Relaxed crystal structures

MnTaO3F (Cc), relaxed in r2SCAN+U:
{"group": "Cc", "cell": {"a": 6.394, "b": 9.519, "c": 5.76, "beta": 123.3}, "sites": [["Mn", "4a", 0.875, 0.8909, 0.75], ["Ta", "4a", 0.3609, 0.1231, 0.2046], ["O", "4a", 0.0571, 0.0323, 0.0638], ["F", "4a", 0.2573, 0.2263, 0.452], ["O", "4a", 0.5005, 0.0216, 0.0383], ["O", "4a", 0.7097, 0.2213, 0.4493]]}

MnTiO2F2 (I41md), relaxed in r2SCAN+U:
{"group": "I4_1md", "cell": {"a": 6.606, "c": 6.366}, "sites": [["Mn", "4a", 0, 0, 0], ["Ti", "4a", 0, 0, 0.4611], ["F", "8b", 0, 0.3107, 0.9715], ["O", "8b", 0, 0.2964, 0.5137]]}

MnHfO2F2 (I41md), relaxed in r2SCAN+U:
{"group": "I4_1md", "cell": {"a": 6.875, "c": 6.591}, "sites": [["Mn", "4a", 0, 0, 0], ["Hf", "4a", 0, 0, 0.4607], ["F", "8b", 0, 0.3105, 0.977], ["O", "8b", 0, 0.2976, 0.4969]]}

Mn2TaO3F3 (P21), relaxed in r2SCAN+U:
{"group": "P2_1", "cell": {"a": 4.853, "b": 4.853, "c": 9.75, "beta": 90.01}, "sites": [["Ta", "2a", 0.7805, 0.019, 0.773], ["Mn", "2a", 0.7575, -0.023, 0.0822], ["Mn", "2a", 0.754, -0.0186, 0.4115], ["O", "2a", 0.957, 0.7984, 0.8984], ["O", "2a", 0.5624, 0.1944, 0.8995], ["O", "2a", 0.0499, 0.2862, 0.7429], ["F", "2a", 0.4821, 0.7201, 0.7311], ["F", "2a", 0.9442, 0.8083, 0.592], ["F", "2a", 0.5734, 0.1803, 0.5894]]}

Mn2NbO3F3 (P21), relaxed in r2SCAN+U:
{"group": "P2_1", "cell": {"a": 4.851, "b": 4.85, "c": 9.765, "beta": 89.88}, "sites": [["Nb", "2a", 0.7822, 0.021, 0.7748], ["Mn", "2a", 0.7513, 0.9856, 0.0851], ["Mn", "2a", 0.7526, 0.9837, 0.4136], ["O", "2a", 0.9545, 0.7994, 0.8997], ["O", "2a", 0.5612, 0.1936, 0.9006], ["O", "2a", 0.0493, 0.2869, 0.7434], ["F", "2a", 0.4754, 0.7145, 0.7355], ["F", "2a", 0.9424, 0.8057, 0.5921], ["F", "2a", 0.5698, 0.18, 0.5897]]}

MnTaO3F (P41), relaxed in r2SCAN+U:
{"group": "P4_1", "cell": {"a": 6.755, "c": 6.393}, "sites": [["Mn", "4a", 0.2293, 0.7571, 0], ["Ta", "4a", 0.2776, 0.2206, 0.7425], ["O", "4a", 0.2579, 0.0572, 0.9755], ["F", "4a", 0.2624, 0.4467, 0.9716], ["O", "4a", 0.2598, 0.0341, 0.5217], ["O", "4a", 0.2539, 0.4405, 0.5153]]}

MnTaO3F (Pc), relaxed in r2SCAN+U:
{"group": "Pc", "cell": {"a": 4.831, "b": 5.771, "c": 5.23, "beta": 90.39}, "sites": [["Mn", "2a", 0.485, 0.6741, 0.235], ["Ta", "2a", 0.0234, 0.1514, 0.2763], ["O", "2a", 0.2235, 0.1028, 0.9382], ["O", "2a", 0.7909, 0.1131, 0.5712], ["O", "2a", 0.264, 0.3797, 0.386], ["F", "2a", 0.7522, 0.3704, 0.0968]]}

MnTaO3F (C2/m), relaxed in r2SCAN+U:
{"group": "C2/m", "cell": {"a": 6.837, "b": 6.757, "c": 12.708, "beta": 90.3}, "sites": [["Mn", "2a", 0, 0, 0], ["Mn", "2c", 0, 0, 0.5], ["Mn", "4i", 0.4787, 0, 0.1327], ["Ta", "4i", 0.0232, 0, 0.2591], ["Ta", "4i", 0.5169, 0, 0.3771], ["F", "4g", 0, 0.308, 0], ["O", "4i", 0.1745, 0, 0.1375], ["F", "4i", 0.797, 0, 0.1417], ["O", "8j", -0.0058, 0.2934, 0.2672], ["O", "4i", 0.2083, 0, 0.369], ["O", "4i", 0.7942, 0, 0.3678], ["O", "4h", 0, 0.3155, 0.5]]}

MnTaO3F (P21), relaxed in r2SCAN+U:
{"group": "P2_1", "cell": {"a": 6.475, "b": 4.86, "c": 5.584, "beta": 123.26}, "sites": [["Mn", "2a", 0.0165, 0.01, 0.7728], ["Ta", "2a", 0.4696, 0.5058, 0.2313], ["O", "2a", 0.1621, 0.348, 0.0346], ["F", "2a", 0.8329, 0.6981, 0.4591], ["O", "2a", 0.6229, 0.3173, 0.0511], ["O", "2a", 0.3772, 0.7417, 0.4481]]}
